Relaxed crystal structures

Pb2UO2(PO4)2 (P-1), relaxed in HSE06:
{"group": "P-1", "cell": {"a": 6.699, "b": 6.928, "c": 10.59, "alpha": 86.34, "beta": 78.25, "gamma": 81.63}, "sites": [["Pb", "2i", 0.2279, 0.4508, 0.2335], ["Pb", "2i", 0.2194, 0.8025, 0.5499], ["U", "2i", 0.382, 0.1163, 0.8416], ["P", "2i", 0.1368, 0.9661, 0.1814], ["P", "2i", 0.2211, 0.3148, 0.5522], ["O", "2i", 0.0321, 0.1367, 0.8509], ["O", "2i", 0.0488, 0.1566, 0.2497], ["O", "2i", 0.089, 0.1645, 0.5252], ["O", "2i", 0.0892, 0.4844, 0.631], ["O", "2i", 0.2706, 0.8266, 0.2614], ["O", "2i", 0.2998, 0.0073, 0.0592], ["O", "2i", 0.336, 0.4041, 0.4265], ["O", "2i", 0.3499, 0.3574, 0.8934], ["O", "2i", 0.378, 0.2065, 0.6285], ["O", "2i", 0.4209, 0.8727, 0.791]]}

K2PbUO6 (Fm-3m), relaxed in HSE06:
{"group": "Fm-3m", "cell": {"a": 8.439}, "sites": [["K", "8c", 0.25, 0.25, 0.25], ["U", "4a", 0, 0, 0], ["Pb", "4b", 0.5, 0.5, 0.5], ["O", "24e", 0.2436, 0, 0]]}

Rb2PbUO6 (Fm-3m), relaxed in HSE06:
{"group": "Fm-3m", "cell": {"a": 8.513}, "sites": [["Rb", "8c", 0.25, 0.25, 0.25], ["U", "4a", 0, 0, 0], ["Pb", "4b", 0.5, 0.5, 0.5], ["O", "24e", 0.2425, 0, 0]]}

Rb2BaPb2UO9 (P-3m1), relaxed in HSE06:
{"group": "P-3m1", "cell": {"a": 6.033, "c": 7.389}, "sites": [["U", "1a", 0, 0, 0], ["Ba", "1b", 0, 0, 0.5], ["Pb", "2d", "1/3", "2/3", 0.3359], ["Rb", "2d", "1/3", "2/3", 0.8271], ["O", "3f", 0.5, 0, 0.5], ["O", "6i", 0.1583, 0.8417, 0.1668]]}

Rb2BaPb2UO9 (P-3c1), relaxed in HSE06:
{"group": "P-3c1", "cell": {"a": 6.035, "c": 14.758}, "sites": [["Rb", "4d", "1/3", "2/3", 0.086], ["Ba", "2a", 0, 0, 0.25], ["Pb", "4d", "1/3", "2/3", 0.3316], ["U", "2b", 0, 0, 0], ["O", "6f", 0.4589, 0, 0.25], ["O", "12g", 0.147, 0.3171, 0.9168]]}

KBaBiUO7 (Imma), relaxed in HSE06:
{"group": "Imma", "cell": {"a": 7.91, "b": 11.182, "c": 8.031}, "sites": [["K", "4a", 0, 0, 0], ["Ba", "4d", 0.25, 0.25, 0.75], ["Bi", "4c", 0.25, 0.25, 0.25], ["U", "4b", 0, 0, 0.5], ["O", "4e", 0, 0.25, 0.1533], ["O", "8h", 0, 0.4143, 0.7078], ["O", "16j", 0.1962, 0.3773, 0.4324]]}

KBaBiUO7 (Imma), relaxed in HSE06:
{"group": "Imma", "cell": {"a": 7.927, "b": 11.08, "c": 8.283}, "sites": [["Ba", "4a", 0, 0, 0], ["K", "4d", 0.25, 0.25, 0.75], ["Bi", "4c", 0.25, 0.25, 0.25], ["U", "4b", 0, 0, 0.5], ["O", "4e", 0, 0.25, 0.1572], ["O", "8h", 0, 0.4205, 0.7014], ["O", "16j", 0.2028, 0.3813, 0.4241]]}

CsBaBiUO7 (Imma), relaxed in HSE06:
{"group": "Imma", "cell": {"a": 7.942, "b": 11.393, "c": 8.379}, "sites": [["Ba", "4a", 0, 0, 0], ["Cs", "4d", 0.25, 0.25, 0.75], ["Bi", "4c", 0.25, 0.25, 0.25], ["U", "4b", 0, 0, 0.5], ["O", "4e", 0, 0.25, 0.1564], ["O", "8h", 0, 0.4321, 0.7023], ["O", "16j", 0.2003, 0.3801, 0.4231]]}

CsBiUO6 (Imma), relaxed in HSE06:
{"group": "Imma", "cell": {"a": 7.578, "b": 7.943, "c": 11.022}, "sites": [["Cs", "4e", 0, 0.25, 0.8846], ["Bi", "4c", 0.25, 0.25, 0.25], ["U", "4b", 0, 0, 0.5], ["O", "4e", 0, 0.25, 0.175], ["O", "4e", 0, 0.25, 0.56], ["O", "16j", 0.1882, 0.0621, 0.3765]]}

KBaBiUO7 (Ama2), relaxed in HSE06:
{"group": "Ama2", "cell": {"a": 8.2, "b": 10.644, "c": 7.993}, "sites": [["Ba", "4a", 0, 0, 0], ["K", "4b", 0.25, 0.2242, 0.2559], ["Bi", "4a", 0, 0, 0.5113], ["U", "4b", 0.25, 0.2398, 0.7367], ["O", "4b", 0.25, 0.0563, 0.5302], ["O", "4b", 0.25, 0.15, 0.9412], ["O", "4b", 0.25, 0.3342, 0.538], ["O", "8c", -0.0084, 0.363, 0.1968], ["O", "8c", 0.0676, 0.3772, 0.8188]]}

KBaBiUO7 (P21/m), relaxed in HSE06:
{"group": "P2_1/m", "cell": {"a": 6.858, "b": 7.889, "c": 7.003, "beta": 108.34}, "sites": [["Bi", "2a", 0, 0, 0], ["U", "2e", 0.467, 0.25, -0.0054], ["K", "2d", 0.5, 0, 0.5], ["Ba", "2e", -0.0233, 0.25, 0.5077], ["O", "2e", 0.1062, 0.25, -0.039], ["O", "4f", 0.3165, 0.9526, 0.0082], ["O", "4f", 0.0933, 0.0198, 0.2992], ["O", "2e", 0.5592, 0.25, 0.2704], ["O", "2e", 0.3796, 0.25, 0.7191]]}
